Relaxed point defects in RbCu2TaSe2Te2 (Ama2)

Each is one defect in a periodic cell, named by the atoms that it adds and removes. Nearby atoms may have rearranged, and its site needn't be the most stable one. Unless it was free, the lattice is the bulk crystal's, which may come from another functional.

Ta in place of one Se atom (Cu12Rb6Se11Ta7Te12, charge +4, atomic moments summing to 0.7 μB), loosely relaxed in r2SCAN+rVV10:
48
Lattice="-8.0594 0 5.8209 0 9.6513 -2.9104 -8.0594 0 -11.6417" pbc="T T T"
Cu -8.021 9.582 -13.04
Te -8.385 7.415 -11.655
Se -9.606 3.933 -11.518
Ta -9.902 2.009 -10.184
Cu -6.224 7.495 -10.206
Ta -7.975 9.366 -9.745
Te -12.102 2.175 -8.805
Se -6.482 5.526 -8.751
Se -10.285 9.556 -8.799
Se -14.182 5.703 -8.726
Rb -10.437 5.819 -8.664
Se -14.1 9.588 -8.658
Te -7.708 1.914 -8.434
Ta -6.421 7.577 -7.561
Cu -10.041 1.916 -7.282
Ta -14.128 7.565 -7.29
Cu -8.028 9.644 -7.178
Cu -12.198 9.624 -7.136
Te -4.162 7.609 -6.177
Se -10.156 3.895 -5.857
Rb -13.922 3.624 -5.792
Te -8.303 7.481 -5.763
Rb -5.604 3.885 -5.739
Te -12.082 7.52 -5.636
Cu -6.076 7.758 -4.461
Ta -10.027 2.015 -4.438
Cu -3.62 0.188 -4.189
Te -7.832 2.177 -3.02
Se -6.111 5.792 -3.007
Rb -2.336 6.015 -3.022
Te -12.087 2.102 -2.835
Te -3.94 2.261 -2.806
Rb -9.948 6.022 -2.847
Cu -9.904 2.074 -1.473
Ta -6.067 7.682 -1.545
Cu -1.756 2.066 -1.422
Se -9.878 4.073 -0.098
Se -5.953 0.04 -0.043
Se -1.903 0.065 0.01
Se -9.93 0.156 0.028
Rb -6.102 3.827 -0.037
Te -3.946 7.569 -0.001
Te -8.191 7.688 0.006
Cu -3.955 0.03 1.375
Cu -7.933 0.13 1.414
Ta -9.884 2.21 1.401
Cu -6.079 7.672 1.451
Te -7.738 2.204 2.909

Ta in place of one Se atom (Cu12Rb6Se11Ta7Te12, charge -2, atomic moments summing to 0.6 μB), loosely relaxed in r2SCAN+rVV10:
48
Lattice="-8.0594 0 5.8209 0 9.6513 -2.9104 -8.0594 0 -11.6417" pbc="T T T"
Se -9.81 3.971 -11.533
Te -8.179 7.776 -11.337
Cu -6.119 6.813 -10.27
Cu -8.014 0.02 -10.142
Ta -9.98 2.055 -10.098
Ta -6.098 9.403 -9.988
Te -12.28 2.224 -8.81
Se -14.16 9.577 -8.713
Se -14.24 5.642 -8.647
Se -6.396 5.402 -8.507
Rb -10.003 6.008 -8.49
Te -7.973 1.941 -8.33
Ta -6.127 7.798 -7.738
Cu -10.305 2.067 -7.202
Ta -14.179 7.593 -7.241
Te -3.939 7.611 -6.104
Te -8.145 7.871 -5.905
Se -10.26 0.101 -5.749
Rb -5.673 3.92 -5.683
Se -10.613 3.988 -5.715
Rb -14.184 3.501 -5.608
Te -12.109 7.725 -5.506
Cu -4.242 0.023 -5.002
Cu -7.875 0.157 -4.972
Cu -5.978 7.687 -4.494
Cu -12.267 0.006 -4.298
Ta -10.316 2.057 -4.318
Te -7.937 2.263 -3.21
Te -4.113 2.01 -2.969
Rb -9.772 6.048 -3.008
Se -5.943 5.75 -2.941
Rb -2.107 6.031 -2.869
Se -5.971 9.627 -2.932
Te -12.307 1.938 -2.537
Cu -9.892 2.091 -1.504
Ta -6 7.639 -1.502
Cu -1.996 2.048 -1.424
Se -9.959 0.129 -0.056
Rb -6.221 3.698 -0.038
Se -9.946 4.028 -0.006
Te -8.163 7.574 -0.002
Se -1.986 0.086 0.091
Te -3.899 7.574 0.078
Cu -7.991 0.029 1.389
Ta -9.999 2.074 1.399
Cu -4.026 0.052 1.461
Cu -6.066 7.579 1.498
Te -7.894 2.082 2.967

Ta in place of one Te atom (Cu12Rb6Se12Ta7Te11, charge +1), loosely relaxed in r2SCAN+rVV10:
48
Lattice="-8.0594 0 5.8209 0 9.6513 -2.9104 -8.0594 0 -11.6417" pbc="T T T"
Cu -8.214 9.046 -14.238
Te -8.395 7.98 -11.626
Se -9.016 3.504 -11.301
Cu -6.203 8.001 -10.23
Ta -9.6 1.505 -10.132
Ta -7.033 0.658 -9.135
Se -6.341 5.913 -8.916
Rb -10.061 5.8 -8.807
Te -11.789 2.145 -8.708
Se -14.579 5.839 -8.675
Cu -9.318 1.731 -7.515
Ta -6.203 7.728 -7.366
Ta -14.175 7.751 -7.237
Cu -12.053 9.644 -7.201
Rb -13.621 3.883 -6.051
Se -9.686 3.826 -6.009
Te -4.033 7.565 -5.894
Se -6.184 0.205 -5.758
Se -10.074 0.058 -5.729
Se -14.05 0.272 -5.699
Rb -6.019 3.87 -5.735
Te -12.022 7.528 -5.721
Te -8.266 7.613 -5.742
Ta -10.132 2.111 -4.432
Cu -8.161 0.095 -4.251
Cu -4.149 0.139 -4.311
Cu -6.095 7.689 -4.343
Se -2.361 9.502 -3.13
Te -12.451 2.226 -2.963
Se -6.094 5.74 -2.858
Rb -9.942 5.944 -2.886
Te -8.113 2.169 -2.743
Te -4.138 2.22 -2.712
Rb -2.194 5.8 -2.634
Cu -1.868 1.965 -1.381
Cu -10.326 2.085 -1.43
Ta -6.151 7.665 -1.443
Se -6.091 0.011 0.047
Se -10.244 0.137 0.044
Se -10.243 4.06 0.023
Te -8.348 7.657 0.025
Rb -6.094 3.793 0.153
Te -4.11 7.631 0.227
Cu -8.166 0.057 1.361
Cu -4.116 0.054 1.502
Ta -10.142 2.146 1.458
Cu -6.333 7.84 1.583
Te -7.906 2.137 2.85

Ta in place of one Te atom (Cu12Rb6Se12Ta7Te11, charge +3, atomic moments summing to 1.3 μB), loosely relaxed in r2SCAN+rVV10:
48
Lattice="-8.0594 0 5.8209 0 9.6513 -2.9104 -8.0594 0 -11.6417" pbc="T T T"
Cu -8.213 8.918 -14.119
Te -8.37 7.842 -11.698
Se -8.985 3.501 -11.29
Cu -6.171 7.904 -10.274
Ta -9.541 1.515 -10.124
Ta -6.941 0.572 -8.91
Se -6.289 5.9 -8.904
Rb -10.037 5.791 -8.808
Te -11.702 2.136 -8.747
Se -14.301 5.771 -8.716
Cu -9.482 1.729 -7.368
Ta -6.201 7.763 -7.407
Ta -14.097 7.634 -7.265
Cu -12.091 9.619 -7.112
Rb -13.621 3.815 -6.01
Se -9.764 3.815 -5.985
Se -6.224 0.211 -5.917
Te -4.061 7.641 -5.932
Te -8.239 7.624 -5.777
Se -10.16 0.005 -5.694
Rb -6.013 3.93 -5.697
Te -11.988 7.469 -5.719
Se -14.094 0.211 -5.602
Cu -4.163 0.188 -4.376
Ta -10.174 2.081 -4.418
Cu -8.18 0.084 -4.33
Cu -6.09 7.779 -4.347
Se -2.284 9.555 -3.131
Te -12.48 2.204 -2.902
Se -6.142 5.829 -2.87
Rb -9.931 5.994 -2.864
Te -8.13 2.151 -2.813
Te -4.132 2.233 -2.72
Rb -2.405 5.816 -2.716
Cu -1.854 1.998 -1.385
Cu -10.308 2.1 -1.435
Ta -6.156 7.731 -1.433
Se -10.219 0.168 0.046
Rb -6.312 3.832 0.007
Se -10.254 4.084 -0.008
Se -6.07 0.082 0.074
Te -8.341 7.713 0.056
Te -4.111 7.646 0.219
Cu -8.153 0.115 1.389
Ta -10.139 2.186 1.446
Cu -4.049 0.036 1.474
Cu -6.335 7.801 1.599
Te -7.903 2.215 2.843

Ta in place of one Te atom (Cu12Rb6Se12Ta7Te11, charge -1, atomic moments summing to 1.2 μB), loosely relaxed in r2SCAN+rVV10:
48
Lattice="-8.0594 0 5.8209 0 9.6513 -2.9104 -8.0594 0 -11.6417" pbc="T T T"
Cu -8.266 9.105 -13.995
Te -8.298 7.932 -11.555
Se -9.341 3.753 -11.457
Ta -9.589 1.689 -10.156
Cu -6.097 7.798 -10.169
Ta -7.255 0.819 -9.101
Se -6.235 5.768 -8.785
Se -14.462 5.788 -8.693
Rb -9.989 5.812 -8.734
Te -11.803 2.124 -8.624
Cu -9.301 1.769 -7.482
Ta -6.142 7.633 -7.294
Ta -14.131 7.679 -7.229
Cu -12.001 9.558 -7.21
Rb -13.882 3.758 -5.963
Se -9.8 3.849 -5.911
Rb -6.203 3.715 -5.758
Te -3.997 7.517 -5.816
Se -9.999 0.035 -5.73
Se -6.127 0.058 -5.727
Te -11.979 7.437 -5.732
Te -8.227 7.585 -5.7
Se -14.04 0.199 -5.627
Ta -10.151 2.057 -4.397
Cu -4.108 0.035 -4.32
Cu -6.067 7.661 -4.292
Cu -8.098 0.07 -4.233
Se -2.32 9.592 -3.13
Te -12.473 2.144 -2.988
Rb -9.955 5.888 -2.871
Te -4.186 2.151 -2.788
Se -6.04 5.709 -2.81
Te -8.104 2.168 -2.727
Rb -2.044 5.849 -2.643
Cu -10.351 2.059 -1.459
Cu -1.941 2.043 -1.438
Ta -6.116 7.654 -1.415
Se -10.221 0.097 0.02
Se -10.391 4.031 -0.005
Te -8.31 7.628 0.017
Se -6.078 0 0.077
Rb -5.593 3.736 0.249
Te -4.065 7.652 0.212
Cu -8.163 0.047 1.373
Ta -10.182 2.119 1.411
Cu -4.062 0.079 1.493
Cu -6.294 7.833 1.589
Te -7.951 2.193 2.79

Ta in place of one Te atom (Cu12Rb6Se12Ta7Te11, charge +2, atomic moments summing to 0.6 μB), loosely relaxed in r2SCAN+rVV10:
48
Lattice="-8.0594 0 5.8209 0 9.6513 -2.9104 -8.0594 0 -11.6417" pbc="T T T"
Te -8.401 8.101 -11.542
Se -8.936 3.433 -11.295
Ta -9.555 1.43 -10.178
Cu -6.194 8.082 -10.225
Ta -6.966 0.635 -9.314
Se -6.328 5.948 -8.929
Te -11.802 2.102 -8.837
Rb -9.965 5.81 -8.808
Cu -9.83 1.867 -7.25
Ta -6.189 7.728 -7.339
Ta -14.243 7.773 -7.251
Cu -12.052 9.644 -7.126
Rb -13.576 3.903 -6.082
Se -9.855 3.914 -5.924
Te -4.026 7.521 -5.854
Se -13.911 0.245 -5.811
Te -12.078 7.49 -5.757
Se -10.105 0.049 -5.666
Se -6.135 0.227 -5.68
Rb -5.985 3.897 -5.712
Te -8.27 7.626 -5.735
Ta -10.157 2.123 -4.376
Cu -6.1 7.666 -4.332
Cu -8.147 0.114 -4.237
Cu -4.113 0.113 -4.245
Se -2.328 9.449 -3.144
Te -12.478 2.239 -2.928
Se -6.037 9.634 -2.862
Se -6.241 5.727 -2.839
Rb -10.018 6.011 -2.847
Te -8.115 2.192 -2.735
Te -4.086 2.206 -2.661
Rb -2.223 5.775 -2.625
Cu -1.794 1.906 -1.377
Cu -10.32 2.069 -1.409
Ta -6.157 7.646 -1.432
Cu -4.068 9.574 -1.414
Se -10.212 4.042 0.039
Se -10.226 0.123 0.069
Rb -6.137 3.819 0.146
Te -8.334 7.733 0.09
Te -4.068 7.492 0.189
Cu -8.116 0.063 1.338
Ta -10.116 2.135 1.475
Cu -6.23 7.755 1.55
Cu -8.084 9.226 2.66
Te -7.853 2.129 2.84
Se -6.686 5.856 2.995

Ta in place of one Te atom (Cu12Rb6Se12Ta7Te11, charge -2, atomic moments summing to 0.6 μB), loosely relaxed in r2SCAN+rVV10:
48
Lattice="-8.0594 0 5.8209 0 9.6513 -2.9104 -8.0594 0 -11.6417" pbc="T T T"
Cu -8.305 9.044 -13.864
Se -9.361 3.818 -11.524
Te -8.251 7.886 -11.498
Ta -9.496 1.748 -10.154
Cu -6.027 7.75 -10.175
Ta -7.306 0.834 -9.027
Se -6.196 5.741 -8.755
Se -14.382 5.74 -8.731
Rb -9.994 5.775 -8.729
Te -11.796 2.174 -8.646
Cu -9.34 1.743 -7.468
Ta -14.131 7.623 -7.257
Ta -6.137 7.631 -7.296
Cu -12.052 9.562 -7.223
Rb -13.938 3.719 -5.955
Se -9.821 3.854 -5.87
Se -6.142 0.042 -5.758
Te -11.951 7.419 -5.779
Te -3.995 7.553 -5.81
Se -10.022 0.032 -5.719
Rb -6.242 3.694 -5.741
Te -8.225 7.577 -5.706
Se -14.128 0.209 -5.569
Cu -4.12 0.045 -4.351
Ta -10.191 2.048 -4.369
Cu -6.07 7.667 -4.294
Cu -8.101 0.072 -4.237
Se -2.283 9.624 -3.112
Te -12.538 2.142 -2.991
Rb -9.983 5.888 -2.872
Te -4.179 2.145 -2.801
Se -5.994 5.719 -2.806
Te -8.111 2.157 -2.707
Rb -1.991 5.874 -2.662
Cu -10.394 2.072 -1.483
Cu -1.931 2.06 -1.459
Ta -6.092 7.671 -1.417
Se -10.229 0.1 -0.005
Se -10.444 4.036 -0.014
Te -8.292 7.629 0.003
Se -6.068 0.012 0.07
Rb -5.48 3.741 0.231
Te -4.052 7.691 0.22
Cu -8.165 0.045 1.347
Ta -10.189 2.119 1.388
Cu -4.051 0.104 1.502
Cu -6.292 7.839 1.595
Te -7.949 2.207 2.747

Ta in place of one Rb atom (Cu12Rb5Se12Ta7Te12, charge +2, atomic moments summing to 1.4 μB), loosely relaxed in r2SCAN+rVV10:
48
Lattice="-8.0594 0 5.8209 0 9.6513 -2.9104 -8.0594 0 -11.6417" pbc="T T T"
Cu -7.983 9.547 -13.136
Te -8.184 7.443 -11.692
Se -8.648 3.803 -11.56
Ta -9.752 2.011 -10.234
Cu -6.086 7.692 -10.236
Ta -6.807 3.385 -9.875
Te -12.077 2.492 -9.127
Se -6.2 5.587 -8.883
Se -14.065 5.685 -8.847
Rb -10.304 6.008 -8.807
Se -14.108 9.599 -8.741
Se -6.069 9.578 -8.67
Te -7.969 1.567 -8.256
Ta -14.075 7.534 -7.375
Ta -6.112 7.527 -7.363
Cu -8.154 9.647 -7.357
Cu -10.319 2.073 -7.323
Cu -12.142 9.635 -7.323
Cu -4.03 9.647 -7.276
Se -10.197 0.082 -5.858
Se -10.144 4.018 -5.909
Te -3.954 7.458 -5.915
Te -8.214 7.548 -5.845
Te -11.973 7.583 -5.779
Rb -5.906 3.68 -5.617
Ta -10.182 2.115 -4.504
Cu -6.047 7.677 -4.429
Te -12.421 2.158 -3.038
Te -8.087 2.102 -2.936
Se -5.902 5.759 -2.94
Rb -9.855 5.966 -2.924
Rb -2.023 5.917 -2.84
Te -4.043 2.049 -2.709
Ta -5.986 7.713 -1.563
Cu -1.739 1.874 -1.534
Cu -10.234 2.067 -1.49
Se -6.026 0.038 -0.115
Rb -6.437 3.872 -0.114
Te -8.148 7.613 -0.061
Se -1.91 0.04 -0.002
Se -10.158 0.086 -0.049
Se -10.241 4.001 -0.03
Te -3.859 7.805 -0.035
Cu -8.07 0.019 1.258
Cu -4.009 0.201 1.279
Ta -10.085 2.076 1.391
Cu -6.014 7.678 1.381
Te -7.819 2.114 2.735

Ta in place of one Rb atom (Cu12Rb5Se12Ta7Te12, charge +3, atomic moments summing to 0.7 μB), loosely relaxed in r2SCAN+rVV10:
48
Lattice="-8.0594 0 5.8209 0 9.6513 -2.9104 -8.0594 0 -11.6417" pbc="T T T"
Te -8.213 7.522 -11.729
Se -8.53 3.762 -11.644
Cu -6.122 7.591 -10.261
Cu -7.95 0.053 -10.164
Ta -9.756 2.099 -10.243
Ta -6.745 3.182 -9.966
Te -12.088 2.595 -9.144
Se -6.365 5.424 -8.958
Se -14.093 5.827 -8.872
Rb -10.325 6.052 -8.805
Se -6.087 9.468 -8.686
Te -7.994 1.702 -8.181
Ta -6.144 7.398 -7.411
Ta -14.082 7.648 -7.373
Cu -8.158 9.572 -7.36
Cu -10.386 2.12 -7.309
Cu -4.036 9.553 -7.304
Te -3.978 7.339 -5.984
Se -10.194 0.097 -5.871
Se -10.017 4.022 -5.89
Se -14.106 0.139 -5.78
Te -8.202 7.48 -5.846
Te -11.986 7.576 -5.777
Rb -5.882 3.655 -5.564
Ta -10.119 2.11 -4.493
Cu -12.104 -0.001 -4.389
Cu -6.022 7.642 -4.435
Te -12.359 2.18 -3.021
Te -8.047 2.016 -2.912
Se -5.851 5.766 -2.898
Rb -9.799 5.925 -2.9
Rb -2.066 5.916 -2.852
Te -4.044 1.933 -2.7
Cu -1.733 1.864 -1.535
Cu -10.196 2.039 -1.471
Ta -5.985 7.739 -1.549
Se -10.16 0.042 -0.066
Se -6.032 0.032 -0.139
Rb -6.465 3.888 -0.106
Te -8.166 7.63 -0.06
Se -10.259 3.961 -0.01
Te -3.896 7.918 0.018
Se -1.908 0.095 0.068
Cu -8.076 0.006 1.23
Cu -4.042 0.278 1.299
Ta -10.101 2.023 1.39
Cu -6.07 7.832 1.401
Te -7.826 2.107 2.71

Ta in place of one Rb atom (Cu12Rb5Se12Ta7Te12, charge +1, atomic moments summing to 0.6 μB), loosely relaxed in r2SCAN+rVV10:
48
Lattice="-8.0594 0 5.8209 0 9.6513 -2.9104 -8.0594 0 -11.6417" pbc="T T T"
Se -8.724 3.925 -11.679
Te -8.186 7.535 -11.711
Cu -7.889 0.027 -10.201
Ta -9.667 2.122 -10.218
Cu -6.093 7.637 -10.238
Ta -6.999 3.333 -9.965
Te -12.057 2.569 -9.134
Se -6.321 5.547 -8.871
Se -14.136 5.694 -8.842
Rb -10.27 6.013 -8.791
Se -14.061 9.616 -8.753
Se -6.061 9.525 -8.663
Te -7.949 1.602 -8.174
Ta -6.132 7.47 -7.369
Ta -14.081 7.557 -7.384
Cu -10.324 2.054 -7.32
Cu -12.121 9.635 -7.297
Cu -8.129 9.637 -7.327
Cu -4.023 9.575 -7.275
Se -10.077 4.007 -5.904
Te -3.952 7.373 -5.937
Se -10.178 0.07 -5.831
Te -11.982 7.546 -5.785
Te -8.206 7.542 -5.806
Rb -5.922 3.646 -5.632
Ta -10.174 2.112 -4.492
Cu -6.017 7.662 -4.428
Te -12.433 2.206 -3.094
Te -8.079 2.099 -2.91
Se -5.856 5.745 -2.926
Rb -9.893 5.929 -2.921
Rb -1.995 5.938 -2.842
Te -4.059 1.993 -2.725
Ta -5.964 7.709 -1.561
Cu -1.761 1.904 -1.534
Cu -10.267 2.057 -1.513
Se -6.006 0.029 -0.11
Se -10.168 0.06 -0.067
Rb -6.407 3.842 -0.098
Te -8.145 7.593 -0.081
Se -10.254 3.974 -0.019
Te -3.855 7.838 -0.018
Se -1.862 0.11 0.055
Cu -8.076 0 1.234
Cu -3.996 0.253 1.305
Ta -10.098 2.039 1.386
Cu -6.023 7.681 1.381
Te -7.835 2.087 2.728

Ta in place of one Cu atom (Cu11Rb6Se12Ta7Te12, charge +2), loosely relaxed in r2SCAN+rVV10:
48
Lattice="-8.0594 0 5.8209 0 9.6513 -2.9104 -8.0594 0 -11.6417" pbc="T T T"
Te -8.288 7.561 -11.615
Cu -8.021 0.044 -10.212
Ta -10.085 2.064 -10.239
Ta -6.03 7.815 -10.174
Se -5.997 5.735 -8.848
Te -12.221 2.076 -8.716
Te -7.939 2.15 -8.711
Se -14.071 5.679 -8.691
Rb -10.209 5.871 -8.722
Se -14.11 9.598 -8.735
Cu -10.085 2.02 -7.29
Ta -14.103 7.62 -7.332
Ta -6.028 7.674 -7.291
Cu -8.13 9.613 -7.31
Cu -3.954 9.586 -7.341
Se -10.11 0.049 -5.815
Se -6.051 0.173 -5.769
Rb -14.136 3.598 -5.826
Rb -6.014 3.791 -5.773
Se -10.08 3.994 -5.838
Te -8.153 7.506 -5.812
Te -3.902 7.492 -5.823
Te -11.855 7.551 -5.807
Cu -12.12 0.019 -4.412
Ta -10.088 2.078 -4.42
Cu -6.016 7.613 -4.346
Te -4.155 2.027 -2.896
Te -12.236 2.111 -2.902
Te -7.958 2.067 -2.893
Se -6.048 5.652 -2.906
Rb -2.125 5.9 -2.889
Se -6.037 9.58 -2.889
Rb -9.835 5.905 -2.841
Cu -10.102 1.986 -1.467
Cu -2.015 1.978 -1.466
Ta -6.061 7.575 -1.48
Cu -8.046 9.648 -1.466
Cu -4.016 9.623 -1.495
Se -10.033 0.026 -0.001
Se -1.98 0.03 0.031
Rb -6.045 3.68 0.038
Se -10.12 3.965 -0.033
Se -2.045 3.961 -0.04
Te -3.921 7.53 0.025
Te -8.194 7.562 0.065
Ta -10.075 2.055 1.396
Cu -6.049 7.613 1.457
Te -7.942 2.125 2.915

Ta in place of one Cu atom (Cu11Rb6Se12Ta7Te12, charge +1, atomic moments summing to 0.6 μB), loosely relaxed in r2SCAN+rVV10:
48
Lattice="-8.0594 0 5.8209 0 9.6513 -2.9104 -8.0594 0 -11.6417" pbc="T T T"
Te -8.286 7.559 -11.65
Cu -8.035 0.047 -10.241
Ta -10.085 2.062 -10.236
Ta -6.04 7.743 -10.171
Se -6.02 5.683 -8.815
Te -12.217 2.075 -8.708
Te -7.937 2.14 -8.719
Se -14.089 5.649 -8.724
Rb -10.184 5.912 -8.717
Se -14.113 9.59 -8.749
Cu -10.073 2.011 -7.288
Ta -14.101 7.594 -7.348
Ta -6.036 7.637 -7.286
Cu -8.106 9.637 -7.281
Cu -3.973 9.614 -7.292
Se -10.083 0.05 -5.807
Se -6.041 0.113 -5.766
Rb -14.135 3.619 -5.819
Rb -6.016 3.77 -5.78
Se -10.084 3.992 -5.85
Te -8.162 7.52 -5.789
Te -3.893 7.495 -5.81
Te -11.864 7.582 -5.832
Cu -12.115 0.05 -4.441
Ta -10.077 2.082 -4.419
Cu -6.012 7.604 -4.339
Te -12.223 2.128 -2.906
Te -7.95 2.101 -2.886
Te -4.158 2.069 -2.885
Se -6.043 5.643 -2.898
Rb -9.885 5.917 -2.855
Rb -2.096 5.917 -2.882
Se -6.041 9.579 -2.892
Cu -10.094 1.998 -1.461
Cu -2.016 1.994 -1.461
Ta -6.054 7.573 -1.484
Cu -8.056 9.645 -1.48
Cu -4.022 9.63 -1.494
Se -10.059 0.037 0.009
Se -1.999 0.037 0.017
Rb -6.042 3.668 0.043
Se -10.112 3.973 -0.02
Se -2.042 3.971 -0.028
Te -3.912 7.535 0.021
Te -8.187 7.554 0.048
Ta -10.081 2.059 1.405
Cu -6.045 7.601 1.442
Te -7.942 2.109 2.92
